Relaxed structures from a DFT study of PH3 adsorbed on Si-terminated IrSi(011) (axes b < a < c)

They can include metastable forms and reference structures, such as a clean host or a free molecule. Learned potentials proposed many of the starting structures, and made any amorphous part.

A slab (H3Ir48PSi48), relaxed in rev-vdW-DF2 with the first 48 atoms held:
100
Lattice="13.176 0 0 -5.5698 11.9409 0 0 0 22.5" pbc="T T F"
Si 6.923 2.416 6
Si -0.296 2.818 6
Si 2.237 5.401 6
Si 8.194 5.803 6
Si -2.449 8.386 6
Si 3.507 8.788 6
Si 6.04 11.371 6
Si -1.179 11.774 6
Ir 0.398 0.6 6.788
Ir 4.62 2.107 6.788
Ir 8.888 3.585 6.788
Ir -0.066 5.092 6.788
Ir 4.201 6.571 6.788
Ir 8.423 8.078 6.788
Ir -0.485 9.556 6.788
Ir 3.737 11.063 6.788
Ir 6.696 0.194 7.05
Ir 10.963 1.672 7.05
Ir 2.009 3.179 7.05
Ir 6.277 4.657 7.05
Ir -2.677 6.164 7.05
Ir 1.59 7.643 7.05
Ir 5.812 9.15 7.05
Ir -3.096 10.628 7.05
Si 2.703 0.961 7.837
Si 8.66 1.364 7.837
Si 11.193 3.947 7.837
Si 3.973 4.349 7.837
Si 6.506 6.932 7.837
Si -0.713 7.334 7.837
Si 1.82 9.917 7.837
Si 7.777 10.319 7.837
Si 12.434 0.724 8.916
Si 5.215 1.126 8.916
Si 7.747 3.709 8.916
Si 0.528 4.111 8.916
Si 3.061 6.694 8.916
Si 9.018 7.096 8.916
Si -1.625 9.68 8.916
Si 4.331 10.082 8.916
Ir 10.131 0.415 9.704
Ir 1.222 1.894 9.704
Ir 5.444 3.401 9.704
Ir 9.712 4.879 9.704
Ir 0.758 6.386 9.704
Ir 5.025 7.864 9.704
Ir -3.929 9.371 9.704
Ir 0.339 10.849 9.704
Ir 7.525 1.503 9.913
Ir -1.374 2.978 9.915
Ir 2.842 4.49 9.919
Ir 7.106 5.958 9.905
Ir -1.846 7.478 9.91
Ir 2.427 8.949 9.91
Ir 6.644 10.461 9.913
Ir -2.259 11.936 9.916
Si 3.513 2.273 10.749
Si 9.508 2.651 10.742
Si -1.166 5.259 10.733
Si 7.323 8.235 10.733
Si 0.138 8.627 10.741
Si 2.63 11.229 10.744
Si -4.551 11.608 10.747
Si 4.792 5.65 10.787
Si 0.124 2.143 11.878
Si 6.146 2.497 11.874
Si 8.594 5.126 11.87
Si 1.497 5.486 11.872
Si 3.913 8.088 11.888
Si -3.223 8.484 11.879
Si -0.763 11.109 11.881
Si 5.263 11.46 11.879
Ir 6.859 0.292 12.6
Ir 10.988 1.859 12.593
Ir 2.167 3.274 12.6
Ir 6.279 4.856 12.572
Ir -2.521 6.257 12.57
Ir 1.611 7.822 12.594
Ir 5.969 9.232 12.569
Ir -3.069 10.82 12.604
Ir 4.202 1.349 12.816
Ir 8.376 2.888 12.798
Ir -0.472 4.335 12.791
Ir 8.02 7.32 12.802
Ir -0.993 8.864 12.8
Ir 3.327 10.299 12.797
Ir 7.497 11.843 12.809
Ir 3.68 5.881 13.103
Si 9.111 0.645 13.412
Si 1.867 1.065 13.439
Si 4.442 3.618 13.42
Si 10.36 4.05 13.406
Si -0.284 6.621 13.381
Si 5.725 7.04 13.433
Si 8.222 9.608 13.402
Si 0.989 10.021 13.415
P 2.809 6.06 15.227
H 1.494 5.582 15.485
H 2.703 7.352 15.806
H 3.489 5.41 16.301

A slab (H3Ir48PSi48), relaxed in rev-vdW-DF2 with the first 48 atoms held:
100
Lattice="13.176 0 0 -5.5698 11.9409 0 0 0 22.5" pbc="T T F"
Si 6.923 2.416 6
Si -0.296 2.818 6
Si 2.237 5.401 6
Si 8.194 5.803 6
Si -2.449 8.386 6
Si 3.507 8.788 6
Si 6.04 11.371 6
Si -1.179 11.774 6
Ir 0.398 0.6 6.788
Ir 4.62 2.107 6.788
Ir 8.888 3.585 6.788
Ir -0.066 5.092 6.788
Ir 4.201 6.571 6.788
Ir 8.423 8.078 6.788
Ir -0.485 9.556 6.788
Ir 3.737 11.063 6.788
Ir 6.696 0.194 7.05
Ir 10.963 1.672 7.05
Ir 2.009 3.179 7.05
Ir 6.277 4.657 7.05
Ir -2.677 6.164 7.05
Ir 1.59 7.643 7.05
Ir 5.812 9.15 7.05
Ir -3.096 10.628 7.05
Si 2.703 0.961 7.837
Si 8.66 1.364 7.837
Si 11.193 3.947 7.837
Si 3.973 4.349 7.837
Si 6.506 6.932 7.837
Si -0.713 7.334 7.837
Si 1.82 9.917 7.837
Si 7.777 10.319 7.837
Si 12.434 0.724 8.916
Si 5.215 1.126 8.916
Si 7.747 3.709 8.916
Si 0.528 4.111 8.916
Si 3.061 6.694 8.916
Si 9.018 7.096 8.916
Si -1.625 9.68 8.916
Si 4.331 10.082 8.916
Ir 10.131 0.415 9.704
Ir 1.222 1.894 9.704
Ir 5.444 3.401 9.704
Ir 9.712 4.879 9.704
Ir 0.758 6.386 9.704
Ir 5.025 7.864 9.704
Ir -3.929 9.371 9.704
Ir 0.339 10.849 9.704
Ir 7.528 1.51 9.914
Ir -1.375 2.981 9.919
Ir 2.841 4.494 9.916
Ir 7.111 5.967 9.913
Ir -1.845 7.478 9.916
Ir 2.437 8.958 9.923
Ir -2.256 11.93 9.914
Ir 6.643 10.447 10.005
Si -1.173 5.263 10.748
Si 4.825 5.638 10.742
Si 2.63 11.242 10.736
Si 3.515 2.276 10.75
Si 9.511 2.659 10.756
Si 7.332 8.233 10.754
Si 0.141 8.622 10.753
Si -4.523 11.61 10.751
Si 0.125 2.167 11.886
Si 6.156 2.512 11.883
Si 8.619 5.164 11.88
Si 1.465 5.515 11.884
Si 3.957 8.16 11.88
Si -3.206 8.508 11.871
Si -0.749 11.12 11.879
Si 5.275 11.485 11.875
Ir 6.862 0.306 12.593
Ir 11 1.872 12.616
Ir 2.177 3.304 12.598
Ir 6.323 4.84 12.592
Ir -2.519 6.294 12.601
Ir 1.638 7.843 12.612
Ir -3.034 10.841 12.618
Ir 4.213 1.37 12.816
Ir 8.393 2.912 12.819
Ir -0.477 4.361 12.813
Ir 3.716 5.893 12.809
Ir 8.009 7.372 12.835
Ir -0.975 8.873 12.818
Ir 3.305 10.338 12.82
Ir 7.526 11.862 12.799
Ir 5.923 9.331 12.928
Si 9.104 0.687 13.414
Si 1.877 1.092 13.423
Si 4.431 3.649 13.413
Si 10.368 4.076 13.42
Si -0.252 6.639 13.421
Si 5.711 6.988 13.395
Si 8.315 9.632 13.446
Si 0.984 10.037 13.431
P 5.348 9.772 15.072
H 5.233 11.128 15.475
H 4.139 9.243 15.601
H 6.247 9.308 16.081

A slab (H3Ir48PSi48), relaxed in rev-vdW-DF2 with the first 48 atoms held:
100
Lattice="13.176 0 0 -5.5698 11.9409 0 0 0 22.5" pbc="T T F"
Si 6.923 2.416 6
Si -0.296 2.818 6
Si 2.237 5.401 6
Si 8.194 5.803 6
Si -2.449 8.386 6
Si 3.507 8.788 6
Si 6.04 11.371 6
Si -1.179 11.774 6
Ir 0.398 0.6 6.788
Ir 4.62 2.107 6.788
Ir 8.888 3.585 6.788
Ir -0.066 5.092 6.788
Ir 4.201 6.571 6.788
Ir 8.423 8.078 6.788
Ir -0.485 9.556 6.788
Ir 3.737 11.063 6.788
Ir 6.696 0.194 7.05
Ir 10.963 1.672 7.05
Ir 2.009 3.179 7.05
Ir 6.277 4.657 7.05
Ir -2.677 6.164 7.05
Ir 1.59 7.643 7.05
Ir 5.812 9.15 7.05
Ir -3.096 10.628 7.05
Si 2.703 0.961 7.837
Si 8.66 1.364 7.837
Si 11.193 3.947 7.837
Si 3.973 4.349 7.837
Si 6.506 6.932 7.837
Si -0.713 7.334 7.837
Si 1.82 9.917 7.837
Si 7.777 10.319 7.837
Si 12.434 0.724 8.916
Si 5.215 1.126 8.916
Si 7.747 3.709 8.916
Si 0.528 4.111 8.916
Si 3.061 6.694 8.916
Si 9.018 7.096 8.916
Si -1.625 9.68 8.916
Si 4.331 10.082 8.916
Ir 10.131 0.415 9.704
Ir 1.222 1.894 9.704
Ir 5.444 3.401 9.704
Ir 9.712 4.879 9.704
Ir 0.758 6.386 9.704
Ir 5.025 7.864 9.704
Ir -3.929 9.371 9.704
Ir 0.339 10.849 9.704
Ir 7.525 1.504 9.914
Ir -1.375 2.981 9.917
Ir 2.839 4.491 9.914
Ir 7.115 5.963 9.913
Ir -1.85 7.479 9.91
Ir 2.429 8.949 9.901
Ir 6.641 10.46 9.914
Ir -2.258 11.933 9.912
Si 3.513 2.273 10.745
Si -1.183 5.268 10.731
Si 4.82 5.638 10.741
Si 7.312 8.245 10.748
Si 0.136 8.624 10.735
Si 2.628 11.229 10.746
Si -4.552 11.606 10.742
Si 9.505 2.653 10.75
Si 0.114 2.132 11.878
Si 6.146 2.5 11.884
Si 8.601 5.13 11.887
Si 1.439 5.494 11.896
Si 3.925 8.122 11.876
Si -3.238 8.464 11.881
Si -0.765 11.1 11.886
Si 5.259 11.46 11.887
Ir 6.847 0.285 12.599
Ir 10.982 1.855 12.597
Ir 2.161 3.277 12.596
Ir 6.293 4.842 12.586
Ir -2.525 6.249 12.588
Ir 1.621 7.838 12.557
Ir 5.969 9.249 12.605
Ir -3.072 10.806 12.584
Ir 4.204 1.351 12.806
Ir 8.376 2.889 12.81
Ir -0.491 4.313 12.761
Ir 3.683 5.874 12.805
Ir 8.001 7.32 12.809
Ir -1.006 8.842 12.787
Ir 3.317 10.305 12.804
Ir 7.5 11.839 12.806
Si 9.104 0.645 13.408
Si 1.871 1.059 13.414
Si 4.415 3.638 13.408
Si 10.358 4.05 13.432
Si -0.283 6.624 13.449
Si 5.663 7.032 13.418
Si 8.224 9.603 13.416
Si 0.978 9.998 13.42
H 1.637 5.481 15.597
P 0.437 6.233 15.619
H -0.38 5.463 16.495
H 0.789 7.328 16.456
